Relaxed point defects in HfW7 (Im-3m)

Each is one defect in a periodic cell, named by the atoms that it adds and removes. Nearby atoms may have rearranged, and its site needn't be the most stable one. Unless it was free, the lattice is the bulk crystal's, which may come from another functional.

Mo in place of one Hf atom (Hf7MoW56), relaxed in r2SCAN:
64
Lattice="6.3912 6.3912 -6.3912 6.3912 6.3912 6.3912 6.3912 -6.3912 6.3912" pbc="T T T"
W 4.822 4.821 -4.818
Hf 3.2 3.198 -3.194
W 6.395 3.203 -3.199
W 6.395 6.393 -3.199
W 1.576 1.575 -1.571
W 4.79 1.6 -1.596
W 8 1.6 -1.596
W 4.798 4.796 -1.603
W 7.993 4.796 -1.604
W 7.993 7.991 -1.604
Mo 0.004 0.002 0.001
W 3.196 0.002 0.001
Hf 6.395 0.002 0.001
W 9.596 0.002 0.001
W 3.194 3.192 0.002
W 6.395 3.198 0.001
W 9.595 3.193 0.002
Hf 6.395 6.394 0.001
W 9.591 6.393 0.001
W 9.595 9.594 0.001
W 1.576 -1.57 1.574
W 4.79 -1.595 1.599
W 8 -1.596 1.599
W 1.577 1.575 1.574
W 4.79 1.6 1.599
W 8 1.6 1.599
W 11.214 1.575 1.574
W 4.798 4.796 1.606
W 7.993 4.796 1.606
W 11.189 4.788 1.599
W 7.993 7.991 1.606
W 11.189 7.998 1.599
Hf 3.2 -3.194 3.197
W 6.395 -3.199 3.202
W 3.194 0.002 3.192
W 6.395 0.002 3.197
W 9.595 0.002 3.192
Hf 3.2 3.198 3.197
W 6.395 3.203 3.202
Hf 9.591 3.198 3.197
W 12.787 3.192 3.192
W 6.395 6.393 3.202
W 9.585 6.394 3.202
W 12.786 6.393 3.197
W 4.822 -4.817 4.82
W 4.798 -1.603 4.795
W 7.993 -1.603 4.795
W 4.798 1.607 4.795
W 7.993 1.607 4.795
W 11.189 1.6 4.788
W 4.822 4.821 4.82
W 7.967 4.821 4.82
W 11.181 4.796 4.795
W 14.391 4.796 4.795
W 6.395 -3.198 6.393
Hf 6.395 0.002 6.393
W 9.591 0.002 6.393
W 6.394 3.202 6.392
W 9.585 3.203 6.393
W 12.786 3.198 6.392
W 7.993 -1.603 7.991
W 7.993 1.607 7.991
W 11.189 1.6 7.997
W 9.595 0.002 9.593

Mo in place of one W atom (Hf8MoW55), relaxed in r2SCAN:
64
Lattice="6.3912 6.3912 -6.3912 6.3912 6.3912 6.3912 6.3912 -6.3912 6.3912" pbc="T T T"
W 4.8 4.798 -4.792
Hf 3.2 3.199 -3.196
W 6.396 3.198 -3.194
W 6.396 6.394 -3.192
W 1.603 1.601 -1.601
W 4.796 1.6 -1.595
W 7.994 1.599 -1.596
W 4.797 4.796 -1.596
W 7.993 4.797 -1.597
W 7.992 7.99 -1.592
Hf 0.012 0.01 0.01
W 3.201 0.003 0.002
Hf 6.397 0.001 0
W 9.593 0.002 0.001
W 3.199 3.197 0
W 6.395 3.197 0.001
W 9.59 3.198 0.002
Hf 6.394 6.392 0.003
W 9.59 6.393 0.002
W 9.591 9.589 -0.001
W 1.603 -1.6 1.6
W 4.796 -1.595 1.599
W 7.994 -1.596 1.599
Mo 1.602 1.6 1.599
W 4.802 1.599 1.598
W 7.993 1.6 1.599
W 11.184 1.601 1.601
W 4.795 4.793 1.599
W 7.992 4.796 1.6
W 11.19 4.795 1.599
W 7.993 7.991 1.599
W 11.188 7.992 1.598
Hf 3.2 -3.195 3.198
W 6.396 -3.193 3.197
W 3.199 0 3.196
W 6.395 0.002 3.196
W 9.59 0.003 3.197
Hf 3.191 3.19 3.189
W 6.393 3.198 3.197
Hf 9.589 3.199 3.198
W 12.784 3.197 3.196
W 6.395 6.393 3.199
W 9.591 6.394 3.197
W 12.786 6.394 3.196
W 4.8 -4.791 4.797
W 4.797 -1.596 4.795
W 7.993 -1.597 4.796
W 4.795 1.6 4.792
W 7.992 1.601 4.795
W 11.19 1.6 4.794
W 4.797 4.796 4.795
W 7.993 4.798 4.797
W 11.189 4.796 4.795
W 14.384 4.793 4.792
W 6.396 -3.192 6.393
Hf 6.394 0.004 6.392
W 9.59 0.002 6.393
W 6.395 3.2 6.392
W 9.591 3.198 6.393
W 12.786 3.197 6.393
W 7.992 -1.591 7.989
W 7.993 1.6 7.99
W 11.188 1.599 7.991
W 9.591 0 9.589
